Computed properties of BaMg5P4 (P-3m1)

BaMg5P4 was built from SrMg5P4 (P-3m1; itself a constructed crystal) by replacing Sr by Ba.

The geometry is from r2SCAN (our DFT code, 500 eV cutoff) under symmetry constraints. Values from the hybrid HSE06 (VASP), PBEsol (VASP) and the machine-learned potential SevenNet-0+D3(BJ) follow a separate relaxation.

Computing times, on virtual CPUs of a shared AMD EPYC server
Method | k-points | One run
r2SCAN (our DFT code) | 7×7×2 | 29 s on 1 CPU
PBEsol (VASP) | 7×7×2 | not given
r2SCAN+SOC (our DFT code) | 7×7×2 | 50 s on 1 CPU
DD-PBE0 (VASP) | 4×4×1 | not given
HSE06 (VASP) | 5×5×2 | not given
SevenNet-0+D3(BJ) | n/a | under 1 s on 1 CPU
One run is the wall time to compute the 10-atom cell from scratch, at fixed geometry with those k-points, plus any analysis of its bands, orbitals and charges, which differs between methods. One run of DD-PBE0 (VASP) leaves out the run for its permittivity. Semilocal runs correct the energies, forces and stresses of HSE06 (VASP) for a coarse k-mesh, and a single run's time leaves them out.

The formation energy's elemental references include orthorhombic P. The HSE06 k-mesh is coarse, which can put its gap about 0.05 eV off.

Band gap (eV): r2SCAN gives 1.19, HSE06 gives 1.49, PBEsol gives 0.77
Formation energy (eV/atom): r2SCAN gives −0.945, HSE06 gives −0.887, PBEsol gives −0.794, SevenNet-0+D3(BJ) gives −0.804
Volume per atom (Å³): r2SCAN gives 22.19, HSE06 gives 22.00, PBEsol gives 21.76, SevenNet-0+D3(BJ) gives 21.54
Mean static permittivity: r2SCAN gives 18.6, PBEsol gives 19.4
Bulk modulus (GPa): PBEsol gives 59, SevenNet-0+D3(BJ) gives 62
Harmonic-mean electron mass (m_e): r2SCAN gives 0.447, HSE06 gives 0.428, PBEsol gives 0.409
Harmonic-mean hole mass (m_e): r2SCAN gives 0.35, HSE06 gives 0.33, PBEsol gives 0.29

In r2SCAN the gap is indirect; the valence edge is mainly P p; the conduction edge is mainly Ba d and Mg p.

At 0 K, r2SCAN finds no imaginary vibration at the zone centre.

The crystal is trigonal (P-3m1). Its primitive cell in extended XYZ format, in Å:
10
Lattice="4.255 0 0 -2.1275 3.6849 0 0 0 14.1512" pbc="T T T"
Mg 0 0 7.076
Mg 0 2.457 2.913
Mg 2.128 1.228 11.238
Mg 0 2.457 9.351
Mg 2.128 1.228 4.8
P 0 2.457 5.556
P 2.128 1.228 8.595
P 0 2.457 12.002
P 2.128 1.228 2.149
Ba 0 0 0